Relaxed structures from a DFT study of an O vacancy holding one H in amorphous Ga-Zn oxide (Ga:Zn = 1:1)

They can include metastable forms and reference structures, such as a clean host or a free molecule. Learned potentials proposed many of the starting structures, and made any amorphous part.

A periodic cell (Ga36HO89Zn36, charge +1), relaxed in r2SCAN:
162
Lattice="12.6926 0 0 0 12.6926 0 0 0 12.6926" pbc="T T T"
O 10.967 7.858 0.124
O 4.279 9.365 0.067
O 5.633 3.019 0.231
O 11.609 4.728 0.345
O 7.61 12.683 0.315
O 2.01 3.429 0.393
Ga 7.372 6.719 0.387
O 4.259 12.602 0.42
O 8.766 2.938 0.584
Ga 1.169 1.849 0.789
Ga 2.523 9.224 0.766
Zn 7.232 10.79 0.829
O 8.908 5.886 0.974
O 9.215 10.414 1.127
O 12.116 2.255 1.297
Ga 8.194 1.354 1.364
O 2.196 10.965 1.413
O 11.897 11.756 1.386
Ga 5.128 8.753 1.55
O 4.045 5.364 1.585
O 6.109 7.226 1.613
O 0.58 8.885 1.569
Ga 3.296 12.387 1.955
Ga 5.78 2.999 2.111
Zn 2.815 4.033 2.098
Ga 0.53 10.695 2.126
Ga 10.139 11.678 2.059
O 9.685 0.734 2.223
O 2.027 1.039 2.226
Zn 12.079 4.211 2.213
O 3.398 8.309 2.213
O 6.043 10.175 2.247
O 6.703 4.541 2.418
Zn 8.708 4.486 2.39
O 6.796 1.564 2.545
Ga 5.414 5.866 2.683
Ga 12.491 7.86 2.879
Zn 11.082 1.843 2.966
O 4.245 2.983 3.154
O 10.393 3.647 3.189
O 1.222 3.862 3.176
O 12.326 5.988 3.159
O 10.781 8.217 3.34
O 4.152 12.158 3.607
Zn 5.995 0.308 3.812
Zn 1.548 2.013 3.855
Ga 2.761 7.914 3.877
O 0.573 10.875 3.919
O 10.284 11.415 3.925
Zn 10.418 6.472 4.02
O 7.897 8.757 3.991
Ga 6.717 10.109 3.991
O 7.536 11.795 4.013
O 8.76 5.522 4.131
Ga 1.107 5.405 4.28
O 2.835 6.12 4.338
O 5.544 6.72 4.265
O 0.935 7.928 4.308
Zn 9.692 9.387 4.279
O 12.425 1.372 4.371
Zn 7.45 6.946 4.59
Zn 12.03 12.095 4.586
Ga 4.351 2.792 4.981
O 3.03 9.347 4.98
Zn 9.925 4.109 5.074
Ga 3.815 11 5.06
Ga 8.908 11.88 5.225
O 5.692 1.575 5.304
Zn 1.095 9.632 5.328
O 5.581 10.502 5.43
O 2.651 2.179 5.533
Zn 4.325 6.252 5.673
O 0.639 4.591 5.833
O 4.558 4.313 6.019
O 10.622 5.933 5.967
O 9.36 10.246 6.007
Ga 12.088 1.72 6.201
O 10.571 2.706 6.216
O 2.701 11.631 6.438
O 7.779 7.165 6.502
O 11.845 12.537 6.481
O 8.486 0.343 6.589
Zn 2.382 0.823 6.923
Ga 6.601 1.544 6.884
Zn 1.857 3.599 6.879
O 12.653 9.591 6.889
Zn 12.158 5.518 7.028
Ga 9.347 6.535 7.133
O 7.87 2.814 7.342
O 4.631 7.298 7.262
Zn 5.998 10.708 7.303
O 0.646 2.071 7.53
Zn 9.571 1.809 7.596
Ga 9.211 9.599 7.676
Ga 12.375 11.257 7.651
Ga 4.667 4.141 7.842
Zn 6.465 7.11 7.839
O 6.078 0.022 7.892
O 0.692 6.653 8.033
O 5.356 2.46 8.127
O 9.919 8.003 8.175
Ga 0.568 8.421 8.213
O 2.945 4.053 8.403
O 8.938 5.26 8.404
O 4.543 10.185 8.389
O 7.662 10.279 8.379
Ga 2.889 11.117 8.372
Zn 7.937 12.235 8.353
Ga 3.936 8.428 8.526
O 10.65 10.872 8.527
O 3.212 0.326 8.628
Ga 7.515 4.054 8.646
O 6.003 5.137 8.647
O 2.233 9.175 8.607
O 11.599 4.637 8.721
H 10.251 11.736 8.735
O 0.977 11.481 8.904
Ga 4.854 1.005 9.146
Zn 12.406 2.87 9.167
O 7.145 7.616 9.638
Zn 0.342 5.645 9.651
Ga 10.007 4.49 9.818
Zn 9.108 7.448 9.939
O 12.602 8.845 9.897
O 8.584 0.076 10.052
Ga 10.108 1.264 10.06
O 4.222 7.601 10.127
O 8.24 3.565 10.258
Ga 2.807 3.658 10.254
Zn 5.674 6.351 10.343
Zn 11.095 10.007 10.323
O 0.98 3.754 10.36
Zn 7.226 9.333 10.51
Ga 1.292 10.174 10.513
Zn 2.307 0.405 10.614
O 3.511 2.001 10.625
O 10.84 2.983 10.625
O 2.884 11.209 10.603
O 5.756 0.699 10.701
O 9.422 9.324 10.8
O 10.022 6.024 10.863
O 3.664 5.09 11.024
Zn 2.704 6.947 11.033
Ga 7.233 12.479 11.242
O 0.883 6.325 11.382
O 12.437 10.848 11.433
O 6.504 10.775 11.528
O 10.678 0.672 11.763
O 1.792 8.795 11.809
Zn 4.467 11.043 11.817
O 6.5 5.535 11.938
Zn 12.684 8.014 11.92
O 0.993 0.706 12.037
Zn 7.455 3.737 12.026
Zn 4.702 1.512 12.173
Zn 0.692 4.538 12.203
Ga 12.132 12.417 12.281
O 7.771 8.393 12.512
Zn 10.705 2.646 12.62
Zn 4.694 4.769 12.583
Ga 10.43 6.064 12.658
Ga 9.501 9.009 12.654

A periodic cell (Ga36HO89Zn36, charge +1), relaxed in HSE06:
162
Lattice="12.6926 0 0 0 12.6926 0 0 0 12.6926" pbc="T T T"
O 10.968 7.854 0.116
O 4.27 9.373 0.075
O 5.63 3.014 0.238
O 11.618 4.744 0.348
O 7.601 12.684 0.322
O 1.995 3.428 0.406
Ga 7.372 6.716 0.39
O 4.241 12.609 0.428
O 8.761 2.922 0.57
Ga 1.161 1.851 0.797
Ga 2.516 9.231 0.769
Zn 7.237 10.79 0.838
O 8.908 5.884 0.964
O 9.222 10.41 1.126
O 12.111 2.26 1.297
Ga 8.19 1.353 1.365
O 2.192 10.963 1.434
O 11.895 11.745 1.379
Ga 5.118 8.752 1.548
O 4.053 5.355 1.588
O 6.102 7.229 1.602
O 0.577 8.888 1.579
Ga 10.14 11.683 2.049
Ga 3.287 12.391 1.962
Ga 5.785 3.005 2.112
Zn 2.819 4.025 2.099
Ga 0.525 10.692 2.13
O 9.684 0.733 2.212
O 2.027 1.047 2.229
Zn 12.079 4.222 2.213
O 3.391 8.304 2.204
O 6.045 10.159 2.248
O 6.705 4.544 2.413
Zn 8.708 4.51 2.404
O 6.8 1.574 2.546
Ga 5.419 5.868 2.675
Ga 12.489 7.861 2.88
Zn 11.073 1.853 2.962
O 4.258 2.99 3.16
O 10.393 3.657 3.19
O 1.226 3.87 3.183
O 12.338 5.993 3.167
O 10.787 8.213 3.355
O 4.151 12.157 3.605
Zn 5.995 0.321 3.818
Zn 1.538 2.018 3.86
Ga 2.754 7.92 3.866
O 0.545 10.871 3.918
O 10.265 11.428 3.913
Zn 10.438 6.47 4.042
O 7.886 8.766 4.006
Ga 6.703 10.109 3.995
O 7.519 11.791 4.028
O 8.771 5.531 4.14
Ga 1.116 5.41 4.281
O 2.833 6.138 4.341
O 5.551 6.7 4.261
O 0.936 7.929 4.299
Zn 9.68 9.396 4.254
O 12.417 1.37 4.372
Zn 7.45 6.949 4.599
Zn 12.011 12.096 4.583
Ga 4.351 2.797 4.984
O 3.025 9.358 4.953
Zn 9.924 4.104 5.077
Ga 3.813 11 5.057
Ga 8.896 11.873 5.226
O 5.692 1.586 5.311
Zn 1.09 9.627 5.313
O 5.571 10.497 5.43
O 2.658 2.174 5.533
Zn 4.33 6.25 5.671
O 0.663 4.615 5.841
O 4.549 4.309 6.029
O 10.622 5.926 5.98
O 9.381 10.251 5.997
Ga 12.09 1.71 6.2
O 10.578 2.694 6.208
O 2.712 11.627 6.44
O 7.786 7.161 6.507
O 11.868 12.531 6.482
O 8.484 0.335 6.586
Zn 2.386 0.814 6.924
Ga 6.595 1.548 6.89
Zn 1.864 3.591 6.874
O 12.673 9.584 6.893
Zn 12.164 5.517 7.032
Ga 9.349 6.535 7.137
O 7.862 2.813 7.34
O 4.636 7.307 7.263
Zn 5.987 10.715 7.306
O 0.645 2.072 7.521
Zn 9.564 1.803 7.575
Ga 12.389 11.246 7.643
Ga 9.21 9.601 7.657
Ga 4.67 4.133 7.846
Zn 6.469 7.111 7.838
O 6.082 0.028 7.892
O 0.681 6.66 8.044
O 5.358 2.456 8.138
O 9.911 8.011 8.166
Ga 0.578 8.424 8.222
O 2.954 4.045 8.406
O 8.942 5.258 8.401
O 4.535 10.182 8.388
O 7.67 10.287 8.351
Ga 2.89 11.115 8.376
Zn 7.938 12.234 8.36
Ga 3.938 8.426 8.531
O 10.66 10.885 8.511
O 3.219 0.32 8.627
Ga 7.52 4.057 8.639
O 6.006 5.13 8.642
O 2.238 9.167 8.62
O 11.592 4.631 8.725
H 10.285 11.764 8.683
O 0.985 11.47 8.895
Ga 4.855 0.996 9.145
Zn 12.399 2.87 9.166
Zn 0.339 5.637 9.648
O 7.153 7.618 9.638
Ga 10.002 4.486 9.82
Zn 9.12 7.452 9.935
O 12.602 8.854 9.896
O 8.556 0.102 10.062
Ga 10.102 1.252 10.067
O 4.227 7.588 10.121
Ga 2.804 3.655 10.25
O 8.235 3.579 10.251
Zn 5.69 6.351 10.338
Zn 11.095 10.027 10.302
O 0.98 3.751 10.355
Zn 7.241 9.317 10.546
Ga 1.292 10.174 10.515
Zn 2.309 0.403 10.627
O 3.502 2 10.626
O 10.825 2.973 10.622
O 2.877 11.21 10.606
O 5.73 0.667 10.705
O 9.436 9.325 10.806
O 10.02 6.018 10.863
O 3.653 5.079 11.034
Zn 2.714 6.94 11.039
Ga 7.22 12.478 11.253
O 0.888 6.326 11.37
O 12.439 10.857 11.418
O 6.511 10.771 11.54
O 10.685 0.66 11.757
O 1.787 8.803 11.817
Zn 4.463 11.051 11.827
O 6.499 5.537 11.943
Zn 12.685 8.009 11.898
Zn 7.457 3.739 12.023
O 0.99 0.707 12.051
Zn 4.696 1.513 12.171
Zn 0.696 4.543 12.197
Ga 12.138 12.414 12.281
O 7.791 8.378 12.508
Zn 10.697 2.631 12.617
Zn 4.699 4.766 12.583
Ga 10.43 6.063 12.654
Ga 9.511 9.007 12.655
